Relaxed structures: CsTlRuBr6

The Cs and Tl atoms of CsTlRuBr6 were arranged in different patterns on the sites that they share. All patterns used one cell of 18 atoms with 4 of these sites, and the atoms and the lattice relaxed.

CsTlRuBr6 (I-4m2), spin-polarized, relaxed in r2SCAN (VASP):
{"group": "I-4m2", "cell": {"a": 7.427, "c": 10.502}, "sites": [["Br", "4f", 0, 0.5, 0.5126], ["Br", "8h", 0.2374, 0.2626, 0.75], ["Cs", "2a", 0, 0, 0], ["Ru", "2d", 0, 0.5, 0.75], ["Tl", "2b", 0, 0, 0.5]]}

CsTlRuBr6 (I-4m2), spin-polarized, relaxed in PBEsol (VASP):
{"group": "I-4m2", "cell": {"a": 7.263, "c": 10.284}, "sites": [["Br", "4f", 0, 0.5, 0.5098], ["Br", "8h", 0.2405, 0.2595, 0.75], ["Cs", "2a", 0, 0, 0], ["Ru", "2d", 0, 0.5, 0.75], ["Tl", "2b", 0, 0, 0.5]]}

CsTlRuBr6 (P42/mmc), spin-polarized, relaxed in PBEsol (VASP):
{"group": "P4_2/mmc", "cell": {"a": 7.273, "c": 10.223}, "sites": [["Br", "4i", 0, 0.5, 0.2587], ["Br", "8q", 0.2461, 0.2658, 0.5], ["Cs", "2e", 0, 0, 0.25], ["Ru", "2d", 0, 0.5, 0.5], ["Tl", "2f", 0.5, 0.5, 0.25]]}

CsTlRuBr6 (P4/nmm), spin-polarized, relaxed in PBEsol (VASP):
{"group": "P4/nmm", "origin": 2, "cell": {"a": 7.328, "c": 10.145}, "sites": [["Br", "2c", 0.25, 0.25, 0.4949], ["Br", "2c", 0.25, 0.25, 0.981], ["Br", "8j", 0.0118, 0.0118, 0.7331], ["Cs", "2a", 0.25, 0.75, 0], ["Ru", "2c", 0.25, 0.25, 0.7346], ["Tl", "2b", 0.25, 0.75, 0.5]]}
